Relaxed structures from a DFT study of randomly placed Si atoms on W sites in WSi2 (I4/mmm); 5.8 per 100 lattice sites, or 17% of the W sites

They can include metastable forms, forms that only their symmetry keeps from distorting, and reference structures, such as a clean host or a free molecule. Many lattices were held, and may come from another functional. Learned potentials proposed many of the starting structures, and made any amorphous part.

A periodic cell (137 Si and 52 W atoms), relaxed in PBEsol with the lattice free:
189
Lattice="-11.3129 4.8429 3.8854 6.475 9.6613 7.8306 1.5858 8.0552 -11.7238" pbc="T T T"
Si 1.517 8.042 -9.042
Si 1.704 11.062 -9.021
Si -0.405 9.972 -8.049
W -6.474 12.833 -7.87
W -0.067 6.404 -7.788
W -3.198 9.699 -7.832
Si 0.422 12.616 -7.7
Si -1.625 11.486 -6.574
Si -1.587 8.092 -6.519
Si 1.502 8.106 -6.506
Si 1.832 11.133 -6.459
Si -4.864 11.248 -6.547
Si -8.089 11.268 -6.525
Si -8.062 14.424 -6.525
Si -1.537 14.367 -6.544
Si 4.838 14.474 -6.506
Si -3.118 9.789 -5.294
Si -6.32 12.959 -5.327
Si -3.18 6.412 -5.174
Si -6.492 9.57 -5.198
Si 0.064 9.685 -5.224
Si -3.269 12.917 -5.23
Si 3.229 12.879 -5.204
Si -6.549 16.111 -5.185
Si -3.228 16.085 -5.222
Si -0.037 16.127 -5.17
Si 3.207 16.086 -5.205
Si 6.42 16.093 -5.183
Si -0.029 6.484 -5.145
Si 3.275 9.588 -5.137
Si 0.001 12.924 -5.122
W 1.528 4.828 -3.884
W 1.615 8.036 -3.866
W -1.624 8.13 -3.904
Si -4.446 8.229 -3.935
W -4.887 11.257 -3.931
W -1.619 11.307 -3.93
W 1.645 11.261 -3.891
Si -7.786 11.573 -3.947
W -7.996 14.311 -3.897
W -4.842 14.481 -3.929
W -1.653 14.518 -3.868
W 1.621 14.509 -3.87
W 4.84 14.489 -3.898
W -4.868 17.698 -3.928
W -1.683 17.725 -3.905
W 1.6 17.725 -3.889
W 8.046 17.684 -3.851
Si -1.348 4.546 -3.818
Si -3.142 6.296 -2.679
Si -6.51 9.591 -2.652
Si -9.735 9.702 -2.648
Si 0.021 9.677 -2.599
Si 3.229 9.668 -2.578
Si -3.174 9.808 -2.571
Si -3.252 12.867 -2.614
Si 0.011 12.881 -2.58
Si 3.24 12.876 -2.597
Si -6.515 16.106 -2.647
Si -3.28 16.121 -2.62
Si -0.018 16.139 -2.592
Si 3.237 16.124 -2.605
Si 6.428 16.081 -2.586
Si -0.032 19.314 -2.596
Si 0.052 3.098 -2.504
Si -0.051 6.466 -2.521
Si -6.334 12.937 -2.544
Si -4.886 4.817 -1.339
Si -1.538 4.822 -1.256
Si -4.896 7.981 -1.348
Si -8.25 8.115 -1.349
Si 1.668 8.059 -1.287
Si -1.747 8.151 -1.347
Si -4.897 11.23 -1.302
Si 4.85 11.242 -1.277
Si -8.123 11.286 -1.323
Si -4.871 14.522 -1.302
Si -1.789 14.5 -1.312
Si 1.754 14.537 -1.276
Si 4.845 14.475 -1.283
Si -4.878 17.729 -1.307
Si 4.854 17.714 -1.314
Si -1.7 17.77 -1.31
Si -1.639 20.921 -1.292
Si 1.559 4.876 -1.223
Si -1.576 11.33 -1.241
Si 1.608 11.296 -1.238
Si 1.642 17.721 -1.245
W -3.263 3.2 -0.089
W -3.261 6.43 -0.065
Si -6.834 6.672 -0.004
Si -0.189 6.891 0.005
W -6.534 9.641 -0.028
W 3.26 9.644 0.012
W -3.302 9.677 -0.016
W -0.01 9.651 -0.003
W -6.445 12.855 0.006
W -3.305 12.854 -0.006
W 3.297 12.85 0.024
W 6.427 12.857 0.044
Si -0.017 13.512 -0.023
W -6.454 16.094 -0.01
W -3.302 16.113 -0.007
Si -0.29 16.123 -0.01
W 3.299 16.124 0.032
W -3.266 19.336 0.016
W -0.008 19.312 0.008
W 0.045 3.136 0.089
Si -1.676 1.595 1.238
Si -1.597 4.84 1.235
Si -4.959 4.878 1.157
Si -1.6 11.304 1.235
Si 1.589 11.283 1.247
Si -8.083 4.77 1.251
Si 1.571 4.881 1.252
Si -4.888 7.984 1.265
Si 1.658 8.044 1.288
Si -1.777 8.152 1.327
Si -4.897 11.247 1.302
Si 4.842 11.224 1.321
Si -8.083 11.257 1.292
Si -4.881 14.476 1.301
Si -1.78 14.5 1.326
Si 1.712 14.545 1.279
Si -4.866 17.738 1.303
Si -1.706 17.731 1.302
Si 1.622 17.666 1.302
Si -8.239 8.13 1.351
Si 4.835 14.466 1.364
Si -3.321 3.443 2.45
Si -0.175 6.48 2.471
Si -3.191 9.792 2.546
Si -6.455 3.192 2.56
Si -3.158 6.294 2.609
Si -9.688 6.378 2.613
Si 3.286 6.428 2.598
Si -6.457 6.516 2.563
Si -6.499 9.631 2.603
Si -0.012 9.653 2.587
Si 3.213 9.655 2.612
Si -0.025 12.845 2.57
Si 3.163 12.831 2.616
Si 6.537 12.771 2.6
Si -6.474 12.875 2.608
Si -3.255 12.863 2.608
Si -3.291 16.099 2.612
Si 0.045 16.201 2.656
Si -3.251 19.34 2.651
Si 1.443 5.165 3.711
W -4.928 4.835 3.861
W -8.103 8.029 3.908
W 1.589 7.995 3.9
W 4.836 8.047 3.926
W -1.676 8.111 3.915
Si -4.545 8.232 3.909
W -4.867 11.241 3.918
W 1.589 11.216 3.888
W 4.854 11.246 3.926
W -8.04 11.278 3.89
W -1.622 11.263 3.902
W 1.565 14.444 3.858
W -4.858 14.456 3.908
W -1.626 14.478 3.879
W -1.695 17.685 3.911
Si -6.446 6.496 5.119
Si -0.093 6.5 5.224
Si -6.51 9.643 5.195
Si -0.004 9.641 5.211
Si 3.207 9.632 5.197
Si -6.471 12.885 5.198
Si -3.229 12.88 5.203
Si -0.008 12.854 5.176
Si 3.176 12.865 5.184
Si -3.251 16.042 5.2
Si 0.032 16.161 5.189
Si -3.17 9.754 5.254
Si 1.62 11.25 6.493
Si 4.835 11.238 6.528
Si -4.861 11.279 6.517
Si -1.617 11.269 6.527
Si -4.853 14.461 6.524
Si -1.6 14.452 6.513
W 3.225 9.634 7.8
W -0.009 12.818 7.787
W -3.258 12.854 7.816
W -3.259 16.048 7.827
Si -4.866 11.284 9.109
Si 1.64 11.281 9.105
Si -4.855 14.46 9.128

A periodic cell (137 Si and 52 W atoms), relaxed in PBEsol with the lattice free:
189
Lattice="-11.3289 4.881 3.9001 6.4515 9.69 7.825 -1.6472 8.0489 -11.677" pbc="T T T"
Si -4.87 11.276 -9.075
Si -1.645 8.032 -9.019
Si -8.137 11.289 -9.023
W -6.478 9.683 -7.779
W -3.271 9.713 -7.774
W -0.05 9.713 -7.785
W -3.26 12.859 -7.759
W -6.471 12.831 -7.746
Si -4.885 8.097 -6.492
Si -1.621 8.052 -6.505
Si -8.142 11.305 -6.481
Si -4.875 11.253 -6.455
Si -1.634 11.287 -6.473
Si -8.182 14.436 -6.509
Si -4.858 14.42 -6.468
Si -11.371 11.277 -6.376
Si -3.284 6.499 -5.188
Si -6.603 9.607 -5.224
Si -3.199 9.658 -5.16
Si -0.031 9.68 -5.181
Si -0.058 12.922 -5.198
Si -6.541 12.985 -5.173
Si 0.028 6.441 -5.118
Si -9.649 9.58 -5.101
Si -9.822 12.889 -5.144
Si -3.249 12.897 -5.13
Si -0.029 16.138 -5.118
Si 3.199 16.074 -5.138
W -1.667 4.855 -3.954
W -8.048 8.008 -3.867
W -4.883 8.103 -3.872
W -1.638 8.072 -3.872
Si -5.203 11.156 -3.901
W -8.045 11.338 -3.86
W -1.635 11.309 -3.876
W 1.579 11.302 -3.886
W -4.891 14.547 -3.902
W -1.652 14.524 -3.874
W 1.564 14.485 -3.883
W -8.131 14.565 -3.899
W -4.876 17.749 -3.857
W -1.68 17.761 -3.834
Si -11.162 10.928 -3.723
Si 0.028 3.32 -2.71
Si 0.003 6.389 -2.658
Si -6.425 6.403 -2.587
Si -3.247 6.475 -2.582
Si -3.205 9.669 -2.589
Si -0.059 9.71 -2.576
Si -9.763 12.949 -2.619
Si -3.28 12.914 -2.623
Si -0.032 12.899 -2.594
Si 3.195 12.899 -2.567
Si -6.546 13.008 -2.572
Si -3.271 16.126 -2.559
Si 3.13 16.136 -2.622
Si -9.753 16.171 -2.598
Si -6.531 16.166 -2.588
Si -0.018 16.159 -2.62
Si -9.637 9.559 -2.473
Si -6.566 9.623 -2.528
Si -6.506 19.372 -2.547
Si -3.295 19.379 -2.522
Si -4.829 4.816 -1.278
Si -1.667 4.866 -1.308
Si -7.974 7.909 -1.297
Si -11.332 8.121 -1.345
Si -4.843 8.081 -1.261
Si 1.469 8.179 -1.259
Si -4.887 11.33 -1.278
Si -1.665 11.327 -1.273
Si 1.575 11.29 -1.27
Si -8.146 11.351 -1.254
Si -8.146 14.548 -1.286
Si -4.946 14.535 -1.287
Si -1.549 14.462 -1.314
Si 1.559 14.503 -1.283
Si 4.657 14.63 -1.304
Si -8.133 17.78 -1.28
Si 1.549 17.805 -1.287
Si -1.627 8.072 -1.249
Si -4.901 17.765 -1.207
Si -1.666 17.79 -1.23
Si -4.933 20.937 -1.196
Si 0.192 6.159 -0.138
W -0.029 0.038 -0.003
W -3.227 3.183 -0.006
W 0.009 3.255 -0.039
W -9.711 6.44 -0.014
W -6.415 6.404 0.046
W -3.278 6.445 0.039
Si -9.297 9.44 -0.02
W -6.464 9.686 0.033
W 3.199 9.697 0.042
W -3.287 9.757 0.027
W -6.513 12.948 0.012
W -0.014 12.898 0.035
W 3.149 12.889 0.033
W -3.249 12.973 0.005
Si -3.13 15.838 0.027
W -0.021 16.129 0.004
W -6.549 16.16 0.028
W 3.079 16.18 0.007
W -0.057 9.761 0.058
W -9.756 12.989 0.053
W -6.55 19.382 0.053
W -3.281 19.372 0.103
Si 1.714 4.802 1.243
Si -1.491 1.722 1.342
Si -8.076 4.846 1.343
Si -4.832 4.8 1.329
Si -1.629 4.851 1.288
Si -7.96 7.936 1.344
Si -1.55 8.01 1.252
Si -4.869 8.088 1.341
Si -1.65 11.343 1.334
Si -4.888 11.356 1.311
Si -4.965 14.509 1.322
Si 1.574 14.517 1.326
Si -8.144 14.556 1.337
Si 4.66 14.629 1.298
Si -4.869 17.678 1.314
Si -1.651 17.727 1.301
Si 1.456 8.212 1.399
Si -8.121 11.332 1.352
Si 1.585 11.3 1.355
Si -1.561 14.489 1.358
Si -9.812 6.571 2.52
Si -9.585 9.675 2.456
Si 0.016 3.289 2.598
Si -3.217 6.372 2.624
Si -0.062 6.505 2.634
Si 3.242 6.48 2.632
Si 3.208 9.704 2.643
Si -3.272 9.84 2.595
Si -6.538 12.915 2.638
Si 3.203 12.91 2.623
Si -3.252 12.97 2.614
Si -6.543 16.134 2.643
Si -0.019 16.133 2.625
Si -6.363 6.46 2.694
Si -6.542 9.764 2.671
Si -0.056 9.755 2.709
Si 0 12.921 2.656
Si -3.312 16.185 2.653
W 1.633 4.838 3.851
Si -8.505 5.047 3.907
W -8.103 8.038 3.872
Si -4.438 8.12 3.942
Si -1.892 8.246 3.899
W 4.83 11.305 3.896
W -4.847 11.401 3.927
W -4.882 14.522 3.919
W -1.606 14.513 3.93
W 1.611 14.547 3.934
Si -5.296 17.972 3.867
W 1.622 8.11 3.953
W 1.604 11.327 3.969
W -1.655 11.371 3.952
Si -8.458 11.676 4.019
Si -6.478 9.714 5.141
Si 0 6.472 5.171
Si 3.21 6.452 5.194
Si -9.799 6.594 5.24
Si -0.006 9.712 5.241
Si 3.235 9.722 5.23
Si -0.009 12.938 5.244
Si 3.226 12.932 5.21
Si -6.493 12.953 5.22
Si -3.256 12.976 5.247
Si -3.275 16.13 5.181
Si -6.5 16.153 5.213
Si -3.264 9.86 5.26
Si 4.965 11.428 6.435
Si -8.076 8.108 6.482
Si -4.906 8.115 6.492
Si -1.592 8.099 6.516
Si -4.872 11.362 6.541
Si -4.89 14.547 6.527
Si -1.636 14.54 6.546
Si 1.528 11.333 6.561
Si -1.627 11.354 6.56
W -6.478 9.731 7.781
Si 3.488 10.046 7.776
W -0.023 12.945 7.846
W -6.51 12.963 7.85
W -3.258 12.956 7.859
Si 1.515 11.349 9.142
Si -4.886 14.554 9.112

A periodic cell (137 Si and 52 W atoms), relaxed in PBEsol with the lattice free:
189
Lattice="-4.8379 -4.7975 11.6835 -9.7411 9.724 0.0265 -6.4383 -9.6896 -7.8231" pbc="T T T"
Si -8.038 -8.126 -6.557
Si -11.274 -4.871 -6.519
Si -14.484 -1.603 -6.534
Si -9.513 -6.571 -5.257
Si -6.473 -6.464 -5.193
Si -16.164 0.019 -5.211
Si -12.976 0.035 -5.21
Si -12.915 -3.206 -5.145
Si -9.803 -3.097 -5.05
Si -10.992 -5.189 -4.056
W -4.722 -4.919 -3.969
Si -7.699 -1.893 -3.998
W -8.071 -11.271 -3.904
W -8.034 -8.147 -3.934
W -14.584 -1.57 -3.926
W -11.409 -1.485 -3.862
W -14.579 1.61 -3.909
W -11.37 1.656 -3.905
Si -8.322 -4.494 -3.629
Si -12.877 -6.317 -2.66
Si -3.222 -3.203 -2.662
Si -9.697 -9.662 -2.618
Si -9.523 -6.506 -2.613
Si -6.484 -6.411 -2.642
Si -16.171 -3.171 -2.627
Si -12.943 -3.197 -2.629
Si -16.178 0.031 -2.589
Si -6.508 0.035 -2.623
Si -13.002 0.06 -2.586
Si -9.722 0.057 -2.613
Si -9.698 3.241 -2.614
Si -6.356 -3.355 -2.518
Si -9.854 -3.051 -2.452
Si -13.053 3.161 -2.533
Si -8.17 -1.471 -1.482
Si -1.692 -1.499 -1.36
Si -8.036 -8.074 -1.312
Si -11.319 -8.001 -1.346
Si -4.83 -4.854 -1.274
Si -14.545 -4.8 -1.331
Si -11.263 -4.73 -1.332
Si -14.577 -1.561 -1.304
Si -4.851 -1.634 -1.299
Si -17.795 -1.505 -1.266
Si -11.347 1.646 -1.303
Si -4.864 1.623 -1.317
Si -14.608 1.664 -1.277
Si -8.078 1.681 -1.309
Si -11.297 4.859 -1.343
Si -11.431 -1.495 -1.248
Si -8.097 4.87 -1.231
Si -8.036 -4.787 -1.079
W -9.725 -9.648 -0.025
W -9.718 -6.491 -0.037
W -6.415 -6.513 0.037
W -12.945 -6.412 -0.011
W -16.201 -3.211 -0.014
W -13.052 -3.158 -0.008
W -3.114 -3.216 -0.031
Si -6.772 -2.849 -0.01
W -3.248 0.022 -0.013
W -16.179 0.066 0.039
W -12.993 0.071 0.02
W -9.74 0.118 0.021
W -6.448 0.07 -0.008
W -12.942 3.236 0.012
W -9.713 3.243 -0.009
W -6.445 3.241 -0.006
Si -9.672 -2.856 0.063
Si -10.039 6.769 0.088
Si -11.326 -11.266 1.212
Si -4.83 -4.81 1.242
Si -11.353 -4.738 1.179
Si -8.092 -8.067 1.277
Si -11.327 -8.024 1.28
Si -17.673 -4.906 1.328
Si -14.543 -4.797 1.297
Si -4.845 -1.634 1.267
Si -17.777 -1.508 1.278
Si -14.585 -1.54 1.31
Si -11.396 -1.529 1.306
Si -1.712 -1.491 1.347
Si -8.114 -1.382 1.315
Si -4.852 1.634 1.292
Si -14.538 1.661 1.337
Si -11.355 1.665 1.311
Si -8.078 1.673 1.296
Si -11.344 4.817 1.266
Si -8.099 4.874 1.259
Si -14.428 -7.933 1.377
Si -8.039 -4.823 1.356
Si -9.717 -9.711 2.548
Si -9.829 -6.273 2.515
Si -12.898 -9.672 2.599
Si -6.301 -6.481 2.614
Si -16.118 -6.404 2.636
Si -12.907 -6.381 2.603
Si -6.536 -3.261 2.616
Si -19.398 -3.185 2.566
Si -16.139 -3.165 2.6
Si -9.638 -3.239 2.62
Si -3.206 -3.207 2.578
Si -12.964 -3.142 2.582
Si -12.95 0.043 2.623
Si -6.441 0.044 2.598
Si -3.267 0.031 2.61
Si -9.742 0.085 2.62
Si -12.944 3.29 2.608
Si -9.716 3.257 2.596
Si -6.523 3.272 2.607
Si -9.75 6.531 2.616
Si -16.173 0.062 2.668
W -11.282 -11.322 3.822
Si -8.472 -7.847 3.778
W -11.379 -4.74 3.848
W -11.312 -8.053 3.877
W -17.703 -8.022 3.9
Si -7.938 -5.272 3.933
W -17.765 -4.751 3.864
W -14.529 -4.785 3.912
W -4.746 -4.795 3.893
W -17.788 -1.596 3.858
W -14.557 -1.558 3.918
W -4.832 -1.573 3.898
W -11.331 -1.544 3.885
W -8.096 -1.533 3.875
W -8.091 1.642 3.903
W -11.34 1.664 3.934
W -4.867 1.652 3.894
W -11.311 4.884 3.895
W -8.146 4.892 3.876
W -14.519 -8.001 3.992
W -14.5 1.639 3.952
Si -9.65 -9.731 5.108
Si -9.712 -3.18 5.125
Si -6.483 -3.196 5.123
Si -12.883 -9.677 5.196
Si -6.288 -6.507 5.178
Si -16.163 -6.357 5.213
Si -12.909 -6.4 5.188
Si -9.849 -6.343 5.18
Si -19.435 -3.182 5.153
Si -16.14 -3.18 5.185
Si -3.2 -3.204 5.171
Si -12.945 -3.116 5.202
Si -12.924 0.025 5.223
Si -9.711 0.042 5.197
Si -6.46 0.035 5.185
Si -16.237 0.113 5.158
Si -9.696 3.246 5.178
Si -12.935 3.271 5.231
Si -8.02 -8.03 6.39
Si -17.865 -1.685 6.428
Si -7.971 1.764 6.444
Si -11.177 -8.2 6.453
Si -8.068 -4.791 6.451
Si -4.868 -4.83 6.472
Si -11.362 -4.726 6.479
Si -11.303 -1.561 6.512
Si -8.066 -1.61 6.471
Si -4.892 -1.563 6.514
Si -14.547 -1.534 6.504
Si -11.351 1.661 6.529
Si -11.227 4.782 6.462
Si -14.539 -4.766 6.553
Si -14.541 1.644 6.595
W -9.701 -6.367 7.729
W -6.451 -6.394 7.763
W -9.685 -3.176 7.757
W -6.463 -3.205 7.767
W -12.943 -3.136 7.788
Si -16.455 -0.224 7.773
W -12.909 0.063 7.829
W -6.537 0.071 7.802
W -9.678 3.224 7.817
W -12.912 3.338 7.836
Si -12.696 6.245 7.778
Si -9.427 0.308 7.851
Si -8.115 -4.792 9.054
Si -4.857 -4.836 9.057
Si -8.07 -1.607 9.068
Si -11.303 -1.547 9.066
Si -14.615 1.626 9.121
Si -11.348 1.678 9.124
Si -6.475 -3.198 10.361
Si -9.658 0.065 10.428
Si -12.951 3.229 10.438
W -8.064 -1.59 11.666
W -14.567 4.9 11.673
